Relaxed surfaces of Sr3Al2O6 (P1)

Miller indices refer to the conventional cell with roughly a = 11.1 Å, b = 11.1 Å, c = 11.1 Å, alpha = 63.0°, beta = 63.0°, gamma = 63.0°. A slab's termination, or an adsorbate's site, needn't be the most stable one. Unless it was free, the lattice is the bulk crystal's, which may come from another functional.

A (101) slab (24 Al, 72 O and 36 Sr atoms), relaxed in r2SCAN with the first 55 atoms held:
132
Lattice="11.0698 0 0 0.0034 11.5618 0 0 0 31.274" pbc="T T F"
O 1.894 6.293 12.046
O 7.383 0.301 12.091
O 3.81 1.649 13.296
O 0.609 4.165 13.277
O 3.42 4.417 13.299
O 9.319 7.479 13.328
O 0.441 9.627 13.322
Al 10.446 2.903 13.369
Al 1.917 5.326 13.505
Al 4.834 8.761 13.464
O 6.055 3.721 13.664
O 6.114 9.948 13.7
O 8.887 10.207 13.683
Al 7.402 11.153 13.691
O 8.905 3.568 13.829
Sr 7.66 5.744 13.915
O 3.282 9.355 13.934
Sr 2.115 11.517 13.945
Al 4.433 3.127 13.962
O 5.513 7.232 13.979
Al 10.045 8.914 13.971
O 0.087 1.536 14.207
O 1.935 6.042 15.092
O 7.462 0.468 15.18
Sr 1.792 8.448 15.529
Sr 7.411 2.798 15.581
O 4.173 3.186 15.714
Sr 4.471 5.85 15.693
O 10.308 8.878 15.714
Sr 10.04 0.007 15.758
Sr 7.106 8.606 15.819
Sr 1.612 2.684 15.892
O 7.052 6.276 16.265
O 1.521 0.276 16.351
O 3.302 7.381 17.23
O 9.034 1.4 17.465
Al 4.446 3.182 17.459
O 0.122 3.588 17.51
Sr 1.313 5.735 17.496
Al 10.072 8.867 17.47
Sr 6.862 11.536 17.527
O 5.619 9.36 17.577
O 8.318 4.087 17.668
Al 7.103 5.37 17.74
O 5.559 4.513 17.786
O 8.471 9.517 17.762
Al 1.535 11.117 17.935
Al 9.644 2.964 17.962
O 5.203 1.745 18.067
O 2.963 3.837 18.129
Al 4.076 8.718 18.062
O 0.066 10.142 18.078
O 10.673 7.4 18.174
O 2.89 10.022 18.228
O 7.211 6.056 19.349
O 4.692 3.374 7.77
O 10.122 9.252 7.767
Sr 5.331 5.634 7.928
Sr 10.821 11.509 7.867
Sr 2.393 2.77 8.076
Sr 7.947 8.415 8.171
O 1.949 0.572 8.403
O 7.539 6.178 8.433
O 9.497 1.379 9.246
O 4.083 7.116 9.379
O 6.185 9.403 9.429
Al 5.008 3.134 9.499
O 0.597 3.608 9.487
Al 10.545 8.972 9.465
Sr 7.411 0.058 9.648
Sr 1.886 5.84 9.679
Al 2.124 11.133 9.814
Al 7.649 5.292 9.928
Al 4.639 8.726 9.92
O 3.417 9.975 9.907
O 0.587 10.264 9.902
Al 10.14 2.87 9.988
O 6.122 4.405 10.023
O 3.46 3.798 10.099
O 0.123 7.468 10.054
O 5.627 1.644 10.156
O 8.957 4.168 10.221
O 9.038 9.554 10.234
O 2.138 0.29 11.423
O 7.566 6.211 11.429
Sr 4.701 0.049 11.715
O 10.337 2.314 11.688
Sr 2.036 2.714 11.672
Sr 4.79 5.82 11.714
Sr 10.262 5.944 11.715
O 4.783 8.486 11.697
Sr 1.956 8.698 11.712
Sr 7.508 8.606 11.793
Sr 10.299 11.372 11.756
Sr 7.428 2.782 11.851
O 1.506 0.477 19.431
Sr 7.07 8.495 19.509
Sr 4.269 0.083 19.738
Sr 9.715 0.208 19.685
O 9.632 2.827 19.707
Sr 1.4 2.867 19.678
Sr 7.021 2.878 19.732
Sr 4.119 5.737 19.705
O 4.182 8.131 19.696
Sr 9.826 5.763 19.769
Sr 1.491 8.526 19.843
O 7.114 0.524 20
O 1.535 6.137 20.006
O 5.689 9.986 21.022
O 8.504 10.043 21.101
O 0.082 4.281 21.367
O 2.881 4.265 21.365
O 8.966 7.296 21.449
Al 4.531 8.691 21.361
Al 7.045 11.04 21.438
O 3.406 1.479 21.547
Al 9.966 2.999 21.468
Al 1.465 5.329 21.601
Al 3.982 3.047 21.728
Al 9.569 8.855 21.675
O 10.66 1.438 21.777
O 5.607 3.531 21.785
O 3.002 9.442 21.838
Sr 1.465 0.036 21.866
Sr 7.068 5.816 21.918
O 0.11 9.332 21.94
O 8.438 3.631 22.032
O 5.24 7.229 21.96
O 7.016 0.221 22.966
O 1.507 6.262 23.014
Sr 7.077 2.336 23.379
Sr 1.755 8.331 23.465
